Relaxed point defects in Al2SnO5 (Cmcm)

Each is one defect in a periodic cell, named by the atoms that it adds and removes. Nearby atoms may have rearranged, and its site needn't be the most stable one. Unless it was free, the lattice is the bulk crystal's, which may come from another functional.

One O vacancy (Al20O49Sn10, charge +2), loosely relaxed in r2SCAN:
79
Lattice="0 -9.5711 0 0 0 10.0583 -9.092 -4.7855 0" pbc="T T T"
Al -3.604 -8.323 0.45
Al -5.485 -3.536 0.449
Al -9.09 -13.095 0.618
Al -7.241 -8.242 0.559
O -5.356 -7.739 0.634
Al -1.847 -3.457 0.559
O -3.732 -2.954 0.635
O -7.249 -12.528 0.7
O -9.09 -7.784 0.656
O -1.84 -7.743 0.7
O -3.721 -10.002 1.056
O -9.09 -5.234 1.144
O -5.368 -5.216 1.056
O -7.266 -9.967 1.155
O -1.822 -5.182 1.155
O -7.24 -7.453 2.437
O -1.848 -2.664 2.436
O -9.088 -12.295 2.485
Sn -3.655 -11.346 2.493
Sn -9.089 -6.652 2.499
Sn -5.435 -6.561 2.492
Sn -7.287 -11.342 2.554
Sn -1.799 -6.559 2.552
O -5.484 -12.204 2.714
O -3.605 -7.419 2.71
O -3.527 -9.967 3.901
O -9.088 -5.287 3.922
O -5.562 -5.179 3.901
O -1.811 -5.175 3.949
O -7.27 -9.959 3.95
O -9.089 -7.783 4.33
Al -9.091 -13.185 4.369
O -5.52 -7.755 4.373
O -3.565 -2.971 4.371
O -7.454 -12.375 4.506
Al -7.302 -8.252 4.515
Al -3.708 -8.256 4.469
O -1.64 -7.594 4.503
Al -5.377 -3.47 4.47
Al -1.785 -3.467 4.514
Al -3.543 -10.853 5.535
Al -7.021 -10.811 5.549
Al -5.543 -6.069 5.533
Al -2.065 -6.025 5.548
O -5.336 -11.376 5.647
O -3.749 -6.589 5.648
Al -9.089 -6.082 5.6
O -7.309 -6.603 5.727
O -1.777 -1.819 5.724
O -9.091 -13.883 6.086
O -3.626 -9.13 6.092
O -1.767 -4.372 6.149
O -5.459 -4.346 6.091
O -7.324 -9.158 6.151
O -7.396 -11.699 7.208
O -1.692 -6.914 7.204
Sn -3.591 -7.769 7.507
Sn -5.497 -2.981 7.506
Sn -9.089 -12.681 7.628
Sn -7.276 -7.797 7.586
O -9.091 -6.898 7.595
O -5.448 -6.94 7.581
Sn -1.811 -3.012 7.585
O -3.639 -2.153 7.578
O -3.549 -9.174 8.892
O -5.538 -4.388 8.891
O -9.091 -13.992 9.036
O -7.281 -9.168 8.991
O -1.808 -4.382 8.991
O -5.55 -11.383 9.273
O -3.537 -6.595 9.271
O -9.091 -11.431 9.393
O -7.254 -6.626 9.441
O -1.836 -1.842 9.441
Al -3.664 -10.899 9.473
Al -5.425 -6.114 9.473
Al -7.297 -10.837 9.625
Al -9.091 -6.151 9.577
Al -1.791 -6.051 9.626

One O vacancy (Al20O49Sn10, charge +1, atomic moments summing to 0.6 μB), loosely relaxed in r2SCAN:
79
Lattice="0 -9.5711 0 0 0 10.0583 -9.092 -4.7855 0" pbc="T T T"
Al -9.089 -13.059 0.523
Al -3.616 -8.302 0.476
Al -5.471 -3.517 0.476
Al -7.255 -8.25 0.555
O -9.09 -7.763 0.623
Al -1.832 -3.464 0.556
O -7.253 -12.537 0.687
O -5.393 -7.751 0.672
O -1.834 -7.752 0.688
O -3.694 -2.966 0.673
O -7.269 -9.975 1.141
O -3.681 -9.994 1.087
O -9.089 -5.203 1.074
O -5.405 -5.21 1.087
O -1.817 -5.189 1.143
O -7.265 -7.453 2.439
O -1.823 -2.667 2.44
O -9.088 -12.298 2.495
Sn -3.642 -11.355 2.509
Sn -7.294 -11.346 2.544
Sn -9.09 -6.612 2.452
Sn -5.446 -6.571 2.509
Sn -1.792 -6.563 2.545
O -5.483 -12.204 2.687
O -3.605 -7.418 2.688
O -3.514 -9.965 3.905
O -9.089 -5.276 3.887
O -5.576 -5.18 3.904
O -7.301 -9.987 3.964
O -1.785 -5.201 3.964
O -9.09 -7.771 4.339
O -5.524 -7.771 4.344
O -3.565 -2.985 4.344
Al -9.088 -13.18 4.403
O -7.412 -12.426 4.506
Al -7.306 -8.272 4.512
Al -3.69 -8.247 4.475
O -1.672 -7.639 4.506
Al -5.399 -3.461 4.475
Al -1.783 -3.487 4.511
Al -3.562 -10.857 5.53
Al -5.527 -6.071 5.529
O -5.346 -11.388 5.607
Al -7.065 -10.847 5.587
O -3.742 -6.603 5.603
Al -9.09 -6.109 5.56
Al -2.024 -6.061 5.586
O -7.298 -6.613 5.711
O -1.79 -1.828 5.71
O -9.09 -13.948 6.074
O -3.665 -9.141 6.098
O -5.422 -4.356 6.098
O -7.293 -9.161 6.152
O -1.801 -4.375 6.151
O -7.227 -11.661 7.365
O -1.862 -6.875 7.361
Sn -9.09 -12.549 7.484
Sn -3.65 -7.797 7.531
Sn -5.439 -3.011 7.532
Sn -7.275 -7.793 7.576
O -9.09 -6.913 7.582
O -5.458 -6.915 7.567
Sn -1.811 -3.009 7.576
O -3.628 -2.131 7.568
O -9.09 -13.918 8.924
O -3.615 -9.181 8.925
O -5.473 -4.396 8.926
O -7.246 -9.161 8.986
O -1.842 -4.375 8.987
O -9.09 -11.394 9.411
O -5.494 -11.404 9.371
O -7.254 -6.609 9.42
O -3.592 -6.619 9.372
O -1.833 -1.823 9.42
Al -3.657 -10.893 9.512
Al -9.09 -6.084 9.5
Al -5.43 -6.109 9.512
Al -7.278 -10.852 9.588
Al -1.809 -6.066 9.591

One Al vacancy (Al19O50Sn10, charge -3), loosely relaxed in r2SCAN:
79
Lattice="0 -9.5711 0 0 0 10.0583 -9.092 -4.7855 0" pbc="T T T"
Al -7.291 -8.255 0.531
Al -3.659 -8.274 0.478
Al -5.435 -3.489 0.478
Al -1.805 -3.47 0.532
O -0.002 -3.004 0.642
O -7.084 -12.398 0.666
O -5.43 -7.737 0.663
O -2.01 -7.612 0.668
O -3.665 -2.952 0.664
O -3.682 -9.984 1.088
O -7.314 -9.948 1.127
O -5.413 -5.198 1.087
O -1.781 -5.163 1.128
O -9.09 -5.21 1.235
Sn -7.291 -11.418 2.468
Sn -3.632 -11.35 2.518
O -7.259 -7.464 2.504
Sn -5.463 -6.565 2.517
Sn -1.802 -6.634 2.47
O -1.836 -2.678 2.505
Sn -0.001 -1.783 2.576
O -5.427 -12.222 2.668
O -3.668 -7.437 2.668
O 0 -7.347 2.852
O -7.204 -10.035 3.907
O -3.612 -9.984 3.925
O -5.482 -5.199 3.925
O -1.89 -5.25 3.908
O -0.002 -0.429 4.004
O -0.001 -3.054 4.317
O -7.237 -12.575 4.449
O -5.492 -7.766 4.394
O -3.602 -2.981 4.395
Al -7.28 -8.322 4.476
Al -3.656 -8.251 4.494
Al -0.001 -8.233 4.535
O -1.858 -7.789 4.451
Al -5.439 -3.465 4.493
Al -1.814 -3.536 4.478
Al -7.28 -10.927 5.549
Al -3.606 -10.879 5.557
Al -5.489 -6.093 5.557
Al -1.814 -6.142 5.551
Al -0.001 -1.257 5.635
O -5.411 -11.381 5.68
O -7.291 -6.6 5.666
O -3.684 -6.595 5.679
O -0.001 -6.571 5.67
O -1.804 -1.814 5.666
O -9.091 -13.89 6.146
O -7.274 -9.185 6.115
O -3.692 -9.16 6.129
O -5.404 -4.374 6.128
O -1.82 -4.4 6.116
O -7.26 -11.733 7.448
O -1.837 -6.948 7.446
O 0 -2.237 7.371
Sn -7.286 -7.821 7.537
Sn -3.653 -7.76 7.516
O -5.499 -6.917 7.501
Sn -5.442 -2.972 7.516
Sn -1.806 -3.036 7.538
O -3.594 -2.132 7.5
Sn -0.003 -7.793 7.649
O -0.01 -9.342 8.757
O -3.63 -9.148 8.924
O -5.463 -4.362 8.924
O -7.174 -9.154 8.966
O -1.92 -4.37 8.966
O -0.001 -6.394 9.191
O -5.405 -11.335 9.274
O -3.688 -6.551 9.276
O -7.28 -6.616 9.417
O -1.816 -1.834 9.419
Al -3.621 -10.861 9.501
Al -5.473 -6.075 9.501
Al -7.306 -10.889 9.575
Al -1.787 -6.104 9.576
Al -0.002 -1.162 9.719

One Al vacancy (Al19O50Sn10, charge -2, atomic moments summing to 0.9 μB), loosely relaxed in r2SCAN:
79
Lattice="0 -9.5711 0 0 0 10.0583 -9.092 -4.7855 0" pbc="T T T"
Al -7.273 -8.263 0.542
Al -3.654 -8.284 0.484
Al -5.44 -3.499 0.483
Al -1.821 -3.478 0.542
O -0.001 -3.018 0.622
O -7.088 -12.408 0.669
O -5.423 -7.748 0.669
O -2.006 -7.623 0.669
O -3.672 -2.962 0.669
O -7.31 -9.952 1.136
O -3.686 -9.991 1.086
O -5.409 -5.205 1.086
O -1.785 -5.167 1.136
O 0 -0.42 1.083
Sn -7.301 -11.43 2.476
Sn -3.638 -11.352 2.521
O -7.277 -7.428 2.475
Sn -5.456 -6.566 2.521
Sn -1.794 -6.644 2.476
O -1.817 -2.643 2.474
Sn -0.002 -1.712 2.522
O -5.434 -12.221 2.685
O -3.661 -7.436 2.684
O -0.002 -7.358 2.859
O -7.221 -10.029 3.906
O -3.595 -9.983 3.928
O -5.5 -5.197 3.928
O -1.873 -5.244 3.906
O -0.001 -0.396 3.996
O -0.002 -3.002 4.312
O -5.513 -7.768 4.39
O -3.582 -2.982 4.39
O -7.24 -12.575 4.481
Al -7.295 -8.316 4.474
Al -3.661 -8.249 4.495
Al -0.001 -8.213 4.542
O -1.855 -7.79 4.481
Al -5.434 -3.464 4.496
Al -1.8 -3.53 4.475
Al -7.253 -10.925 5.538
Al -1.842 -6.139 5.539
Al -3.596 -10.876 5.555
Al -5.498 -6.09 5.555
Al -0.001 -1.277 5.609
O -5.397 -11.376 5.675
O -7.308 -6.6 5.695
O -3.697 -6.591 5.675
O -0.001 -6.578 5.689
O -1.787 -1.815 5.694
O -7.307 -9.184 6.113
O -3.699 -9.161 6.129
O -5.396 -4.375 6.13
O -1.789 -4.399 6.114
O -0.002 -9.137 6.22
O -7.24 -11.721 7.437
O -1.854 -6.936 7.435
Sn -7.291 -7.827 7.539
Sn -3.662 -7.762 7.514
O -5.504 -6.921 7.51
Sn -5.431 -2.976 7.514
Sn -1.805 -3.042 7.54
O -0.002 -2.168 7.52
O -3.59 -2.135 7.509
Sn -0.001 -7.671 7.575
O -0.001 -9.327 8.76
O -3.612 -9.151 8.925
O -5.481 -4.365 8.924
O -7.19 -9.168 8.972
O -1.903 -4.383 8.972
O -0.001 -6.439 9.202
O -5.41 -11.337 9.271
O -3.684 -6.552 9.271
O -7.266 -6.626 9.41
O -1.828 -1.84 9.411
Al -3.63 -10.866 9.499
Al -5.464 -6.081 9.499
Al -7.287 -10.897 9.593
Al -1.807 -6.112 9.593
Al -0.001 -1.335 9.644

One Sn vacancy (Al20O50Sn9, charge -4), loosely relaxed in r2SCAN:
79
Lattice="0 -9.5711 0 0 0 10.0583 -9.092 -4.7855 0" pbc="T T T"
O -9.089 -7.858 0.404
Al -3.657 -8.257 0.538
Al -5.431 -3.47 0.539
Al -9.091 -13.155 0.583
Al -7.348 -8.238 0.637
O -5.451 -7.732 0.608
Al -1.738 -3.452 0.638
O -3.637 -2.948 0.609
O -7.251 -12.53 0.659
O -1.839 -7.746 0.661
O -7.278 -10.009 1.097
O -3.681 -9.975 1.111
O -5.407 -5.189 1.11
O -1.809 -5.223 1.097
O -9.088 -5.19 1.161
O -9.089 -12.185 2.514
O -5.4 -12.203 2.512
Sn -7.25 -11.372 2.514
Sn -3.508 -11.365 2.514
O -7.236 -7.643 2.514
O -3.688 -7.415 2.516
Sn -5.582 -6.578 2.514
Sn -1.835 -6.586 2.514
O -1.852 -2.856 2.515
O -7.277 -10.01 3.93
O -3.682 -9.975 3.917
O -9.089 -5.19 3.868
O -5.408 -5.19 3.918
O -1.808 -5.222 3.931
Al -9.091 -13.155 4.445
O -7.25 -12.532 4.368
Al -7.348 -8.241 4.388
O -5.452 -7.732 4.421
O -1.838 -7.745 4.367
Al -1.737 -3.451 4.391
O -3.639 -2.947 4.419
Al -3.657 -8.257 4.49
Al -5.432 -3.472 4.49
O -9.087 -7.858 4.623
Al -9.089 -6.121 5.33
Al -3.623 -10.883 5.546
Al -5.466 -6.097 5.548
Al -7.278 -10.845 5.566
Al -1.809 -6.06 5.566
O -9.089 -11.354 5.715
O -5.458 -11.377 5.703
O -7.248 -6.552 5.703
O -3.63 -6.593 5.699
O -1.84 -1.774 5.694
O -3.64 -9.151 6.129
O -0.002 -9.164 6.124
O -7.182 -9.141 6.127
O -5.445 -4.364 6.129
O -1.908 -4.356 6.127
O -7.272 -11.704 7.545
Sn -7.29 -7.765 7.542
Sn -3.643 -7.779 7.543
Sn -0.001 -7.826 7.543
O -9.091 -6.949 7.545
O -5.444 -6.9 7.542
O -1.82 -6.917 7.543
Sn -5.447 -2.992 7.543
Sn -1.797 -2.982 7.543
O -3.641 -2.116 7.542
O -3.641 -9.151 8.957
O -0.001 -9.164 8.961
O -7.182 -9.141 8.958
O -5.445 -4.364 8.958
O -1.908 -4.357 8.959
O -9.09 -11.355 9.372
O -5.456 -11.377 9.385
O -7.247 -6.555 9.386
O -3.63 -6.592 9.386
O -1.84 -1.772 9.39
Al -3.622 -10.882 9.541
Al -7.278 -10.845 9.519
Al -5.466 -6.097 9.539
Al -1.81 -6.06 9.52
Al -9.09 -6.121 9.756

One Sn vacancy (Al20O50Sn9, charge -3, atomic moments summing to 0.9 μB), loosely relaxed in r2SCAN:
79
Lattice="0 -9.5711 0 0 0 10.0583 -9.092 -4.7855 0" pbc="T T T"
O -9.089 -7.835 0.443
Al -3.662 -8.264 0.536
Al -5.426 -3.478 0.537
Al -9.091 -13.048 0.595
Al -7.343 -8.241 0.644
O -5.453 -7.735 0.603
Al -1.744 -3.454 0.644
O -3.635 -2.95 0.603
O -7.249 -12.534 0.673
O -1.84 -7.748 0.674
O -7.278 -10.008 1.093
O -3.676 -9.979 1.111
O -5.413 -5.194 1.111
O -1.809 -5.222 1.093
O 0 -0.349 1.197
O -9.088 -12.168 2.513
O -5.398 -12.21 2.513
Sn -7.232 -11.356 2.514
Sn -3.52 -11.368 2.514
O -7.237 -7.623 2.514
O -3.689 -7.423 2.516
Sn -5.566 -6.582 2.515
Sn -1.854 -6.571 2.514
O -1.85 -2.837 2.514
O -9.086 -5.135 3.826
O -7.278 -10.008 3.934
O -3.677 -9.98 3.918
O -5.413 -5.194 3.918
O -1.808 -5.222 3.935
Al -9.09 -13.05 4.431
O -7.249 -12.534 4.354
Al -7.343 -8.241 4.383
O -5.454 -7.735 4.426
O -1.839 -7.749 4.354
Al -1.743 -3.453 4.384
O -3.636 -2.95 4.425
Al -3.662 -8.264 4.492
Al -5.426 -3.478 4.493
O -9.089 -7.836 4.585
Al -9.09 -6.151 5.333
Al -3.622 -10.884 5.547
Al -5.467 -6.099 5.548
Al -7.272 -10.846 5.57
Al -1.815 -6.062 5.57
O -9.089 -11.395 5.695
O -5.462 -11.379 5.711
O -3.626 -6.595 5.709
O -7.26 -6.549 5.681
O -1.828 -1.766 5.677
O -9.091 -13.98 6.061
O -3.634 -9.154 6.13
O -7.209 -9.142 6.127
O -5.453 -4.368 6.13
O -1.88 -4.357 6.127
O -7.292 -11.74 7.544
Sn -0.001 -7.886 7.542
Sn -7.3 -7.769 7.543
Sn -3.645 -7.781 7.543
O -1.798 -6.953 7.543
O -5.459 -6.907 7.543
Sn -5.442 -2.996 7.543
Sn -1.789 -2.985 7.543
O -3.628 -2.121 7.542
O 0.001 -2.143 7.546
O -3.635 -9.154 8.957
O 0 -9.194 9.024
O -7.209 -9.142 8.959
O -5.452 -4.368 8.958
O -1.88 -4.357 8.959
O -9.09 -11.395 9.391
O -5.461 -11.38 9.376
O -3.627 -6.594 9.377
O -7.259 -6.55 9.406
O -1.829 -1.766 9.408
Al -3.622 -10.884 9.54
Al -7.273 -10.847 9.516
Al -5.467 -6.098 9.54
Al -1.816 -6.061 9.516
Al -9.091 -6.152 9.749

One interstitial O atom (Al20O51Sn10, charge -2), loosely relaxed in r2SCAN:
81
Lattice="0 -9.5711 0 0 0 10.0583 -9.092 -4.7855 0" pbc="T T T"
Al -7.322 -8.29 0.543
Al -3.592 -8.288 0.546
Al -9.035 -13.019 0.558
O -7.24 -12.501 0.588
O -1.765 -7.698 0.649
Al -5.457 -3.539 0.603
Al -1.879 -3.447 0.559
O -3.675 -2.93 0.584
O -5.459 -7.807 0.655
O -0.054 -2.913 0.652
O -7.661 -9.979 1.03
O -3.253 -9.979 1.031
O -5.458 -5.286 1.096
O -9.05 -5.174 1.108
O -1.863 -5.173 1.107
O -8.986 -12.196 2.513
Sn -7.081 -11.182 2.511
Sn -3.832 -11.181 2.512
O -5.457 -10.05 2.512
O -7.33 -7.456 2.518
O -3.583 -7.457 2.506
Sn -5.455 -6.676 2.513
Sn -1.738 -6.555 2.511
O -5.456 -3.02 2.511
O -1.929 -2.625 2.51
Sn -0.085 -1.77 2.513
O -5.454 -5.284 3.927
O -9.052 -5.175 3.917
O -1.865 -5.174 3.917
O -7.663 -9.98 3.991
O -3.252 -9.979 3.993
O -7.241 -12.501 4.436
O -5.455 -7.809 4.368
O -1.769 -7.698 4.373
Al -5.457 -3.536 4.421
O -3.674 -2.929 4.437
O -0.057 -2.914 4.374
Al -9.036 -13.019 4.464
Al -7.322 -8.29 4.475
Al -3.592 -8.29 4.48
Al -1.88 -3.448 4.466
Al -1.821 -6.071 5.545
Al -0.002 -1.287 5.546
Al -7.3 -10.87 5.564
Al -3.615 -10.87 5.565
Al -5.456 -6.097 5.556
O -5.457 -11.304 5.71
O -7.274 -6.603 5.669
O -3.639 -6.603 5.674
O -0.022 -6.588 5.755
O -1.801 -1.801 5.757
O -9.082 -13.928 6.12
O -7.245 -9.14 6.136
O -3.67 -9.14 6.14
O -5.458 -4.36 6.114
O -1.832 -4.357 6.12
O -7.281 -11.706 7.539
Sn -7.259 -7.775 7.538
Sn -3.656 -7.774 7.542
Sn -0.018 -7.777 7.541
O -9.062 -6.907 7.537
O -5.458 -6.868 7.542
O -1.851 -6.907 7.543
Sn -5.459 -2.978 7.54
Sn -1.803 -2.989 7.541
O -3.635 -2.137 7.543
O -7.247 -9.141 8.941
O -3.67 -9.139 8.944
O -9.08 -13.928 8.962
O -5.459 -4.36 8.967
O -1.83 -4.356 8.962
O -0.021 -6.588 9.326
O -1.799 -1.802 9.326
O -5.458 -11.303 9.369
O -7.276 -6.603 9.41
O -3.64 -6.602 9.411
Al -7.3 -10.87 9.516
Al -3.615 -10.87 9.516
Al -5.458 -6.097 9.524
Al -1.82 -6.071 9.536
Al -0.001 -1.285 9.538

One interstitial O atom (Al20O51Sn10, charge -1, atomic moments summing to 0.8 μB), loosely relaxed in r2SCAN:
81
Lattice="0 -9.5711 0 0 0 10.0583 -9.092 -4.7855 0" pbc="T T T"
Al -9.056 -13.029 0.549
Al -7.31 -8.272 0.529
Al -3.604 -8.273 0.531
Al -1.858 -3.457 0.548
O -7.248 -12.51 0.617
Al -5.457 -3.53 0.58
O -3.667 -2.94 0.614
O -5.458 -7.8 0.655
O -1.783 -7.715 0.65
O -0.037 -2.93 0.652
O -7.529 -9.983 1.045
O -3.38 -9.984 1.044
O -5.458 -5.263 1.096
O -9.068 -5.181 1.105
O -1.844 -5.181 1.104
O -9.025 -12.206 2.512
Sn -7.163 -11.261 2.513
Sn -3.751 -11.261 2.51
O -5.457 -9.953 2.512
O -7.312 -7.452 2.516
O -3.602 -7.453 2.508
Sn -5.457 -6.643 2.512
Sn -1.766 -6.559 2.512
O -5.457 -2.918 2.511
O -1.889 -2.635 2.51
Sn -0.056 -1.772 2.513
O -5.455 -5.262 3.926
O -9.07 -5.181 3.92
O -1.846 -5.181 3.919
O -7.535 -9.983 3.978
O -3.384 -9.984 3.978
O -7.248 -12.511 4.408
O -5.456 -7.8 4.367
O -1.786 -7.716 4.372
Al -5.457 -3.529 4.444
O -3.666 -2.939 4.408
O -0.04 -2.93 4.373
Al -9.056 -13.029 4.475
Al -7.31 -8.272 4.491
Al -3.605 -8.274 4.495
Al -1.859 -3.457 4.475
Al -1.819 -6.073 5.549
Al -7.294 -10.869 5.58
Al -3.622 -10.87 5.58
Al -5.457 -6.092 5.558
Al -0.004 -1.288 5.551
O -5.458 -11.324 5.7
O -7.273 -6.601 5.67
O -3.64 -6.601 5.673
O -0.014 -6.591 5.733
O -1.81 -1.804 5.733
O -9.08 -13.928 6.122
O -7.257 -9.14 6.14
O -3.658 -9.141 6.142
O -5.457 -4.359 6.117
O -1.835 -4.357 6.122
O -7.279 -11.698 7.54
Sn -7.266 -7.769 7.539
Sn -3.648 -7.769 7.541
Sn -0.02 -7.777 7.541
O -9.072 -6.898 7.538
O -5.457 -6.869 7.541
O -1.842 -6.898 7.542
Sn -5.458 -2.984 7.541
Sn -1.802 -2.991 7.541
O -3.636 -2.128 7.542
O -7.26 -9.14 8.939
O -3.657 -9.14 8.94
O -9.079 -13.928 8.96
O -5.458 -4.359 8.965
O -1.833 -4.357 8.96
O -0.012 -6.591 9.35
O -1.807 -1.805 9.35
O -5.458 -11.323 9.381
O -7.275 -6.601 9.409
O -3.64 -6.601 9.41
Al -7.292 -10.869 9.501
Al -3.621 -10.87 9.501
Al -5.457 -6.093 9.522
Al -1.818 -6.074 9.532
Al -0.003 -1.287 9.532

One interstitial Al atom (Al21O50Sn10, charge +3), loosely relaxed in r2SCAN:
81
Lattice="0 -9.5711 0 0 0 10.0583 -9.092 -4.7855 0" pbc="T T T"
Al -7.274 -4.787 0.013
O -7.272 -12.654 0.622
Al -7.273 -8.306 0.601
Al -3.644 -8.296 0.562
Al -0.121 -8.131 0.617
O -5.448 -7.719 0.626
Al -1.81 -3.511 0.563
Al -5.333 -3.343 0.617
O -0.006 -2.934 0.626
O -1.865 -7.806 0.656
O -3.588 -3.019 0.657
O -7.273 -10.052 1.075
O -3.659 -10.012 1.095
O -8.82 -5.167 1.072
O -5.726 -5.167 1.07
O -1.794 -5.227 1.096
O -5.449 -12.204 2.414
O -0.005 -7.418 2.412
Sn -3.614 -11.34 2.536
O -7.273 -7.482 2.458
O -3.657 -7.432 2.484
Sn -9.078 -6.572 2.523
Sn -5.468 -6.573 2.523
Sn -1.842 -6.556 2.536
O -1.798 -2.645 2.481
Sn -7.273 -11.347 2.551
O -7.274 -9.973 3.93
O -3.642 -9.975 3.933
O -5.44 -5.183 3.91
O -1.812 -5.19 3.933
O -0.015 -0.4 3.911
O -7.275 -12.547 4.335
O -9.081 -7.731 4.368
O -5.467 -7.73 4.368
O -1.815 -7.743 4.356
O -3.639 -2.957 4.354
Al -7.274 -8.274 4.509
Al -3.641 -8.272 4.511
Al -0.008 -8.274 4.531
Al -5.448 -3.486 4.529
Al -1.814 -3.487 4.511
Al -7.274 -10.869 5.547
Al -5.448 -6.085 5.537
Al -0.009 -1.3 5.538
Al -3.643 -10.872 5.555
Al -1.812 -6.088 5.555
O -9.077 -11.415 5.695
O -5.47 -11.414 5.695
O -7.274 -6.599 5.721
O -3.639 -6.615 5.714
O -1.817 -1.829 5.714
O -7.274 -9.172 6.127
O -3.645 -9.169 6.133
O -1.811 -4.385 6.133
O -0.007 -9.174 6.159
O -5.448 -4.387 6.158
Sn -9.074 -12.571 7.545
Sn -7.274 -7.8 7.505
Sn -3.616 -7.802 7.529
Sn -5.474 -2.999 7.545
Sn -1.839 -3.017 7.528
O -7.274 -11.656 7.61
O -5.456 -6.936 7.644
O -1.795 -6.931 7.582
O 0.001 -2.151 7.645
O -3.659 -2.145 7.581
O -8.818 -13.975 8.999
O -7.274 -9.086 8.987
O -3.671 -9.13 8.967
O -5.728 -4.403 8.999
O -1.784 -4.345 8.967
O -5.451 -11.42 9.439
O -0.002 -6.635 9.439
O -3.591 -6.546 9.392
Al -5.334 -6.225 9.442
O -1.862 -1.76 9.392
Al -0.118 -1.441 9.442
Al -7.273 -10.829 9.461
Al -3.643 -10.848 9.5
O -7.273 -6.491 9.458
Al -1.811 -6.063 9.5

One interstitial Sn atom (Al20O50Sn11, charge +4), loosely relaxed in r2SCAN:
81
Lattice="0 -9.5711 0 0 0 10.0583 -9.092 -4.7855 0" pbc="T T T"
Al -0.067 -8.287 0.47
Al -7.331 -8.191 0.493
Al -3.602 -8.207 0.474
Al -1.777 -3.504 0.464
Al -5.465 -3.422 0.477
O -1.85 -7.749 0.604
O -0.002 -2.962 0.591
O -7.312 -12.535 0.661
O -3.618 -2.964 0.661
O -5.455 -7.98 0.957
O -5.458 -5.161 0.998
O -1.809 -5.2 1.065
O -0.041 -0.413 1.067
O -7.092 -9.979 1.232
O -3.836 -9.98 1.225
O -5.466 -12.112 2.502
Sn -7.414 -11.579 2.509
Sn -5.468 -9.411 2.502
O -0.126 -7.542 2.511
O -7.279 -7.354 2.456
O -3.655 -7.356 2.524
Sn -9.084 -6.515 2.507
Sn -1.845 -6.519 2.506
Sn -5.468 -6.365 2.503
O -1.71 -2.756 2.52
Sn -3.517 -2.009 2.505
O -7.092 -9.978 3.789
O -3.846 -9.977 3.779
O -1.808 -5.2 3.944
O -0.022 -0.415 3.947
O -5.479 -7.974 4.044
O -5.473 -5.162 4.009
O -7.309 -12.536 4.353
O -9.073 -7.752 4.408
O -1.848 -7.752 4.416
O -3.622 -2.964 4.351
Al -0.066 -8.287 4.541
Al -7.325 -8.213 4.548
Al -3.605 -8.2 4.524
Al -1.77 -3.5 4.536
Al -5.465 -3.424 4.535
O -5.466 -11.359 5.644
Al -7.281 -10.888 5.588
Al -3.651 -10.885 5.582
O -7.188 -6.638 5.647
O -3.746 -6.634 5.639
Al -9.089 -6.084 5.577
Al -1.837 -6.085 5.575
O -0.002 -6.585 5.67
Al -5.468 -5.942 5.713
O -1.833 -1.799 5.664
O -9.07 -13.943 6.147
O -7.258 -9.17 6.092
O -3.675 -9.163 6.074
O -1.857 -4.371 6.143
O -5.464 -4.264 6.167
O -7.292 -11.621 7.537
Sn -7.268 -7.826 7.543
Sn -3.662 -7.828 7.53
Sn -0.013 -7.767 7.534
O -9.065 -6.911 7.532
O -5.465 -6.862 7.538
O -1.867 -6.912 7.53
Sn -1.829 -2.981 7.53
Sn -5.466 -2.878 7.535
O -3.641 -2.049 7.53
O -9.073 -13.942 8.924
O -1.867 -4.374 8.918
O -5.465 -4.263 8.903
O -7.263 -9.159 9.001
O -3.668 -9.166 8.984
O -5.466 -11.357 9.428
O -7.19 -6.63 9.43
O -3.739 -6.635 9.426
O -0.005 -6.586 9.401
Al -5.463 -5.943 9.354
O -1.84 -1.8 9.394
Al -7.282 -10.881 9.49
Al -3.651 -10.885 9.482
Al -1.841 -6.084 9.494
Al -0.007 -1.298 9.495

One interstitial Sn atom (Al20O50Sn11, charge +2), loosely relaxed in r2SCAN:
81
Lattice="0 -9.5711 0 0 0 10.0583 -9.092 -4.7855 0" pbc="T T T"
Al -0.063 -8.249 0.422
Al -5.392 -3.462 0.427
Al -3.609 -8.294 0.484
Al -7.274 -8.231 0.478
Al -1.845 -3.508 0.484
O -5.436 -7.767 0.642
O -1.813 -7.746 0.59
O -3.641 -2.961 0.589
O -0.018 -2.982 0.641
O -7.276 -12.686 0.762
O -7.274 -9.974 0.99
O -3.631 -10.003 1.057
O -5.351 -5.212 1.096
O -1.82 -5.218 1.057
O -0.102 -0.427 1.095
O -9.069 -12.182 2.516
O -5.478 -12.185 2.505
Sn -3.644 -11.342 2.488
Sn -7.272 -11.196 2.482
O -7.275 -7.528 2.501
O -3.566 -7.535 2.468
Sn -5.375 -6.714 2.49
Sn -1.811 -6.555 2.489
Sn -7.274 -4.604 2.479
O -1.889 -2.751 2.468
Sn -0.081 -1.927 2.489
O -3.626 -9.997 3.915
O -5.319 -5.211 3.874
O -1.827 -5.21 3.916
O -0.138 -0.426 3.872
O -7.273 -9.967 3.964
O -7.271 -12.656 4.254
O -5.423 -7.766 4.336
O -0.031 -2.98 4.337
O -1.829 -7.739 4.381
O -3.628 -2.955 4.379
Al -3.608 -8.295 4.504
Al -7.273 -8.228 4.483
Al -0.069 -8.236 4.526
Al -5.387 -3.453 4.53
Al -1.847 -3.509 4.505
Al -5.427 -6.09 5.541
Al -0.028 -1.304 5.539
O -9.059 -11.402 5.647
O -5.486 -11.403 5.648
Al -3.634 -10.873 5.55
Al -7.273 -10.807 5.615
O -7.274 -6.572 5.588
Al -1.821 -6.088 5.551
O -3.63 -6.605 5.695
O -1.825 -1.82 5.694
O -9.071 -13.948 6.098
O -3.644 -9.165 6.124
O -7.274 -9.099 6.118
O -5.473 -4.378 6.101
O -1.813 -4.379 6.124
Sn -9.078 -12.583 7.507
O -7.275 -11.648 7.505
Sn -3.638 -7.778 7.52
Sn -7.274 -7.715 7.501
O -9.085 -6.873 7.514
O -5.462 -6.873 7.513
O -1.792 -6.916 7.537
Sn -5.47 -3.011 7.509
Sn -1.816 -2.992 7.521
O -3.663 -2.13 7.538
O -9.063 -13.955 8.916
O -3.657 -9.163 8.918
O -7.274 -9.09 8.896
O -5.484 -4.383 8.919
O -1.797 -4.378 8.918
O -9.037 -11.414 9.388
O -5.509 -11.414 9.39
Al -7.273 -10.79 9.384
O -7.273 -6.578 9.43
O -3.637 -6.605 9.352
O -1.817 -1.819 9.353
Al -3.636 -10.879 9.476
Al -5.437 -6.095 9.486
Al -1.818 -6.094 9.475
Al -0.017 -1.31 9.484
